Relaxed structures from a DFT study of these cases:
- the reaction Zr(NH3)* + NH3(g) → Zr(NH3)2* at a top Zr atom (originally bonded to already come out onto the surface, 6.4 Å from its site, and has 6 F) on fluorinated monoclinic ZrO2(-111), with 18.0 F per nm²
- the reaction Zr(NH3)2* + 4 F* → Zr vacancy + ZrF4(NH3)2(g) at a top Zr atom (originally bonded to already come out onto the surface, 6.4 Å from its site, and has 6 F) on fluorinated monoclinic ZrO2(-111), with 18.0 F per nm²
- the reaction Zr* + 4 F* → Zr vacancy + ZrF4(g) at a top Zr atom (originally bonded to already come out onto the surface, 6.4 Å from its site, and has 6 F) on fluorinated monoclinic ZrO2(-111), with 18.0 F per nm²
- the reaction Zr* + 4 F* + 2 NH3(g) → Zr vacancy + ZrF4(NH3)2(g) at a top Zr atom (originally bonded to already come out onto the surface, 6.4 Å from its site, and has 6 F) on fluorinated monoclinic ZrO2(-111), with 18.0 F per nm²
- a top Zr atom (originally bonded to already come out onto the surface, 6.4 Å from its site, and has 6 F) carrying 1 NH3 on fluorinated monoclinic ZrO2(-111), with 18.0 F per nm²
- a top Zr atom (originally bonded to already come out onto the surface, 6.4 Å from its site, and has 6 F) carrying 2 NH3 on fluorinated monoclinic ZrO2(-111), with 18.0 F per nm²

They can include metastable forms and reference structures, such as a clean host or a free molecule. Learned potentials proposed many of the starting structures, and made any amorphous part.

A slab (F48H6N2O48Zr36), relaxed in r2SCAN+rVV10 with the first 48 atoms held:
140
Lattice="11.9703 0 0 -4.9808 11.1149 0 0 0 30" pbc="T T F"
F 9.416 1.998 6.005
F 3.769 5.708 6.004
F -1.879 9.416 6
F 6.556 1.361 6.582
F 0.907 5.067 6.582
F 7.224 8.771 6.582
F 2.499 2.951 6.812
F 8.819 6.657 6.812
F 3.168 10.36 6.813
F -0.054 2.424 6.918
F 6.268 6.127 6.92
F 0.618 9.832 6.919
F 1.662 0.015 7.116
F 7.983 3.722 7.116
F 2.332 7.427 7.116
F 10.669 0.321 7.457
F 5.018 4.027 7.457
F -0.633 7.733 7.457
Zr 9.733 2.516 7.792
Zr 4.082 6.221 7.793
Zr -1.568 9.925 7.79
O 4.276 0.652 7.855
O -1.375 4.358 7.854
O 4.945 8.062 7.856
Zr 6.382 0.217 8.083
Zr 0.73 3.923 8.081
Zr 7.05 7.628 8.082
Zr 3.832 2.529 8.253
Zr -1.818 6.235 8.253
Zr 4.502 9.94 8.254
F 8.421 0.907 8.529
F 2.77 4.612 8.528
F -2.88 8.319 8.529
Zr 0.496 0.382 8.725
Zr 6.815 4.087 8.724
Zr 1.165 7.793 8.724
F 1.828 2.098 8.913
F 8.149 5.802 8.914
F 2.499 9.507 8.915
O 5.924 2.207 8.965
O 0.273 5.912 8.964
O 6.593 9.617 8.966
O -0.662 2.122 9.224
O 5.658 5.827 9.225
O 0.008 9.533 9.225
O 8.57 3.279 9.473
O 2.92 6.984 9.473
O -2.73 10.69 9.473
O 3.839 2.954 10.22
O -1.81 6.643 10.207
O 4.53 10.404 10.177
O 6.661 0.256 10.536
O 7.332 7.624 10.531
O 1.017 3.933 10.564
O 0.229 0.305 10.823
O 6.552 4.01 10.823
O 0.894 7.699 10.846
Zr 6.228 9.417 11.11
Zr 5.54 2.047 11.166
Zr -0.1 5.738 11.171
O 4.25 0.46 11.298
Zr -0.259 2.357 11.295
O -1.395 4.154 11.34
O 4.909 7.866 11.261
Zr 0.387 9.781 11.345
Zr 6.027 6.07 11.353
Zr 8.614 3.555 11.491
Zr 2.958 7.249 11.54
Zr -2.687 10.961 11.533
O 9.755 1.753 11.609
O 4.065 5.437 11.59
O -1.575 9.145 11.574
Zr 8.428 0.178 11.73
Zr 2.804 3.843 11.845
Zr -2.855 7.568 11.781
O 2.45 9.326 12.029
O 1.77 1.876 12.12
O 8.08 5.579 12.109
O -3.987 9.383 12.331
O 7.361 2.023 12.371
O 1.668 5.675 12.407
O 5.131 10.281 12.62
O 4.541 2.923 12.729
O -1.165 6.636 12.698
F -0.16 2.719 13.365
O 6.024 6.431 13.421
O 0.456 10.106 13.41
O 2.697 0 13.647
F 8.944 3.773 13.668
O 3.286 7.501 13.651
O 8.102 0.037 13.866
O -3.259 7.466 13.915
O 2.419 3.7 13.974
O 0.158 0.128 14.175
Zr 7.669 5.547 14.207
F 0.789 7.569 14.236
Zr 2.181 9.254 14.15
Zr 1.496 1.682 14.261
O 6.612 3.807 14.493
F 5.713 1.363 14.646
F -0.04 5.233 14.584
F 6.217 8.835 14.59
Zr -3.594 9.505 14.601
Zr 5.204 10.839 14.551
Zr 7.796 2.07 14.7
Zr 1.997 5.694 14.677
Zr -1.272 7.028 14.745
Zr 4.599 3.449 14.788
O 9.842 1.654 14.881
O 4.076 5.356 15.036
O -1.559 9.023 15.028
Zr -0.679 10.836 15.141
Zr 4.838 7.216 15.216
F 3.369 1.795 15.298
F 3.961 9.328 15.404
F 9.359 5.637 15.502
F 6.678 6.276 15.834
F 1.127 9.809 15.791
F 1.947 0.019 15.924
F 0.359 2.343 15.869
F 2.651 7.254 15.941
F 7.682 1 16.313
F 8.718 3.29 16.285
F 7.998 8.758 16.328
F 1.737 4.781 16.383
F -0.474 6.904 16.515
F 10.675 0.028 16.616
F 5.071 3.154 16.625
Zr 10.394 2.121 16.865
F 4.379 0.043 17.007
F 5.001 7.644 17.054
H 0.075 4.451 17.218
H -1.48 4.926 17.205
N -0.861 4.196 17.555
H 0.781 0.762 17.782
N 0.198 1.413 18.309
F 9.461 1.851 18.493
H -0.862 4.297 18.566
H 0.829 2.107 18.695
H -0.203 0.895 19.085

A slab (F48H6N2O48Zr36), relaxed in r2SCAN+rVV10 with the first 48 atoms held:
140
Lattice="11.9703 0 0 -4.9808 11.1149 0 0 0 30" pbc="T T F"
F 9.416 1.998 6.005
F 3.769 5.708 6.004
F -1.879 9.416 6
F 6.556 1.361 6.582
F 0.907 5.067 6.582
F 7.224 8.771 6.582
F 2.499 2.951 6.812
F 8.819 6.657 6.812
F 3.168 10.36 6.813
F -0.054 2.424 6.918
F 6.268 6.127 6.92
F 0.618 9.832 6.919
F 1.662 0.015 7.116
F 7.983 3.722 7.116
F 2.332 7.427 7.116
F 10.669 0.321 7.457
F 5.018 4.027 7.457
F -0.633 7.733 7.457
Zr 9.733 2.516 7.792
Zr 4.082 6.221 7.793
Zr -1.568 9.925 7.79
O 4.276 0.652 7.855
O -1.375 4.358 7.854
O 4.945 8.062 7.856
Zr 6.382 0.217 8.083
Zr 0.73 3.923 8.081
Zr 7.05 7.628 8.082
Zr 3.832 2.529 8.253
Zr -1.818 6.235 8.253
Zr 4.502 9.94 8.254
F 8.421 0.907 8.529
F 2.77 4.612 8.528
F -2.88 8.319 8.529
Zr 0.496 0.382 8.725
Zr 6.815 4.087 8.724
Zr 1.165 7.793 8.724
F 1.828 2.098 8.913
F 8.149 5.802 8.914
F 2.499 9.507 8.915
O 5.924 2.207 8.965
O 0.273 5.912 8.964
O 6.593 9.617 8.966
O -0.662 2.122 9.224
O 5.658 5.827 9.225
O 0.008 9.533 9.225
O 8.57 3.279 9.473
O 2.92 6.984 9.473
O -2.73 10.69 9.473
O 3.839 2.955 10.219
O -1.81 6.643 10.207
O 4.53 10.403 10.177
O 6.661 0.257 10.536
O 7.332 7.624 10.532
O 1.017 3.933 10.564
O 0.229 0.305 10.823
O 6.552 4.01 10.823
O 0.894 7.698 10.846
Zr 6.227 9.417 11.11
Zr 5.54 2.047 11.166
Zr -0.1 5.739 11.171
O 4.25 0.46 11.297
Zr -0.259 2.357 11.295
O -1.395 4.154 11.34
O 4.908 7.866 11.262
Zr 0.386 9.781 11.345
Zr 6.027 6.07 11.353
Zr 8.613 3.555 11.491
Zr 2.958 7.249 11.54
Zr -2.687 10.961 11.533
O 9.755 1.753 11.608
O 4.065 5.437 11.591
O -1.576 9.144 11.573
Zr 8.428 0.179 11.729
Zr 2.804 3.844 11.845
Zr -2.855 7.568 11.782
O 2.449 9.326 12.029
O 1.769 1.876 12.12
O 8.081 5.578 12.109
O -3.987 9.382 12.332
O 7.361 2.023 12.37
O 1.668 5.675 12.408
O 5.132 10.283 12.62
O 4.542 2.922 12.729
O -1.164 6.637 12.698
F -0.16 2.717 13.366
O 6.024 6.431 13.421
O 0.453 10.104 13.41
O 2.696 0.001 13.647
F 8.943 3.772 13.668
O 3.282 7.5 13.654
O 8.102 0.037 13.866
O -3.259 7.465 13.915
O 2.419 3.699 13.973
Zr 2.179 9.256 14.148
O 0.159 0.126 14.181
Zr 7.668 5.546 14.206
F 0.79 7.567 14.244
Zr 1.497 1.682 14.26
O 6.613 3.806 14.491
F 5.712 1.361 14.646
F -0.039 5.233 14.586
F 6.214 8.834 14.588
Zr -3.594 9.503 14.6
Zr 5.203 10.838 14.551
Zr 7.796 2.069 14.7
Zr 1.999 5.693 14.678
Zr -1.272 7.027 14.746
Zr 4.6 3.448 14.788
O 9.842 1.653 14.881
O 4.079 5.354 15.034
O -1.559 9.021 15.029
Zr -0.682 10.836 15.145
Zr 4.837 7.216 15.22
F 3.369 1.795 15.299
F 3.958 9.328 15.403
F 9.358 5.636 15.501
F 6.676 6.274 15.834
F 1.126 9.809 15.791
F 1.957 0.012 15.926
F 0.359 2.338 15.871
F 2.66 7.246 15.949
F 7.686 0.999 16.314
F 8.718 3.29 16.283
F 7.994 8.757 16.326
F 1.74 4.777 16.382
F -0.479 6.902 16.519
F 10.671 0.026 16.618
F 5.078 3.15 16.624
Zr 10.393 2.119 16.865
F 4.384 0.047 17.009
F 5.009 7.656 17.054
H 0.08 4.445 17.217
H -1.473 4.925 17.203
N -0.857 4.193 17.553
H 0.78 0.759 17.779
N 0.194 1.404 18.309
F 9.457 1.855 18.492
H -0.858 4.296 18.564
H 0.823 2.097 18.703
H -0.208 0.878 19.08

A slab (F48H6N2O48Zr36), relaxed in r2SCAN+rVV10 with the first 48 atoms held:
140
Lattice="11.9703 0 0 -4.9808 11.1149 0 0 0 30" pbc="T T F"
F 9.416 1.998 6.005
F 3.769 5.708 6.004
F -1.879 9.416 6
F 6.556 1.361 6.582
F 0.907 5.067 6.582
F 7.224 8.771 6.582
F 2.499 2.951 6.812
F 8.819 6.657 6.812
F 3.168 10.36 6.813
F -0.054 2.424 6.918
F 6.268 6.127 6.92
F 0.618 9.832 6.919
F 1.662 0.015 7.116
F 7.983 3.722 7.116
F 2.332 7.427 7.116
F 10.669 0.321 7.457
F 5.018 4.027 7.457
F -0.633 7.733 7.457
Zr 9.733 2.516 7.792
Zr 4.082 6.221 7.793
Zr -1.568 9.925 7.79
O 4.276 0.652 7.855
O -1.375 4.358 7.854
O 4.945 8.062 7.856
Zr 6.382 0.217 8.083
Zr 0.73 3.923 8.081
Zr 7.05 7.628 8.082
Zr 3.832 2.529 8.253
Zr -1.818 6.235 8.253
Zr 4.502 9.94 8.254
F 8.421 0.907 8.529
F 2.77 4.612 8.528
F -2.88 8.319 8.529
Zr 0.496 0.382 8.725
Zr 6.815 4.087 8.724
Zr 1.165 7.793 8.724
F 1.828 2.098 8.913
F 8.149 5.802 8.914
F 2.499 9.507 8.915
O 5.924 2.207 8.965
O 0.273 5.912 8.964
O 6.593 9.617 8.966
O -0.662 2.122 9.224
O 5.658 5.827 9.225
O 0.008 9.533 9.225
O 8.57 3.279 9.473
O 2.92 6.984 9.473
O -2.73 10.69 9.473
O 3.839 2.954 10.219
O -1.81 6.643 10.207
O 4.53 10.403 10.177
O 6.661 0.256 10.536
O 7.332 7.624 10.532
O 1.017 3.933 10.563
O 0.229 0.306 10.823
O 6.552 4.01 10.823
O 0.894 7.699 10.846
Zr 6.228 9.417 11.11
Zr 5.54 2.047 11.166
Zr -0.1 5.738 11.171
O 4.25 0.46 11.298
Zr -0.259 2.357 11.295
O -1.395 4.154 11.339
O 4.909 7.866 11.261
Zr 0.387 9.78 11.345
Zr 6.027 6.07 11.353
Zr 8.614 3.555 11.491
Zr 2.958 7.249 11.54
Zr -2.687 10.962 11.533
O 9.755 1.753 11.609
O 4.065 5.437 11.59
O -1.575 9.145 11.574
Zr 8.428 0.178 11.73
Zr 2.804 3.843 11.845
Zr -2.855 7.569 11.781
O 2.45 9.326 12.029
O 1.769 1.876 12.12
O 8.08 5.579 12.109
O -3.987 9.383 12.332
O 7.361 2.023 12.371
O 1.668 5.675 12.407
O 5.131 10.281 12.621
O 4.541 2.923 12.729
O -1.165 6.637 12.698
F -0.16 2.718 13.366
O 6.024 6.433 13.421
O 0.455 10.103 13.41
O 2.697 0.001 13.648
F 8.945 3.774 13.668
O 3.285 7.499 13.651
O 8.102 0.036 13.866
O -3.259 7.466 13.915
O 2.418 3.699 13.974
Zr 2.18 9.254 14.15
O 0.158 0.127 14.176
Zr 7.669 5.547 14.206
F 0.789 7.568 14.237
Zr 1.496 1.683 14.262
O 6.612 3.808 14.487
F 5.711 1.362 14.641
F -0.04 5.233 14.585
F 6.217 8.835 14.591
Zr -3.595 9.505 14.601
Zr 5.203 10.839 14.551
Zr 7.794 2.07 14.699
Zr 1.997 5.693 14.678
Zr -1.271 7.028 14.745
Zr 4.6 3.448 14.787
O 9.84 1.654 14.882
O 4.077 5.354 15.037
O -1.559 9.023 15.028
Zr -0.68 10.837 15.142
Zr 4.838 7.215 15.216
F 3.369 1.797 15.301
F 3.96 9.328 15.403
F 9.36 5.638 15.501
F 6.678 6.274 15.834
F 1.127 9.809 15.791
F 1.948 0.018 15.925
F 0.358 2.343 15.869
F 2.653 7.252 15.943
F 7.676 1.002 16.312
F 8.716 3.291 16.282
F 7.998 8.757 16.328
F 1.738 4.779 16.383
F -0.474 6.904 16.515
F 10.673 0.029 16.617
F 5.087 3.148 16.62
Zr 10.392 2.122 16.864
F 4.379 0.043 17.008
F 5.003 7.646 17.053
H 0.074 4.452 17.217
H -1.481 4.927 17.203
N -0.862 4.197 17.553
H 0.778 0.763 17.781
N 0.196 1.413 18.309
F 9.455 1.853 18.49
H -0.863 4.299 18.564
H 0.828 2.107 18.694
H -0.203 0.894 19.085
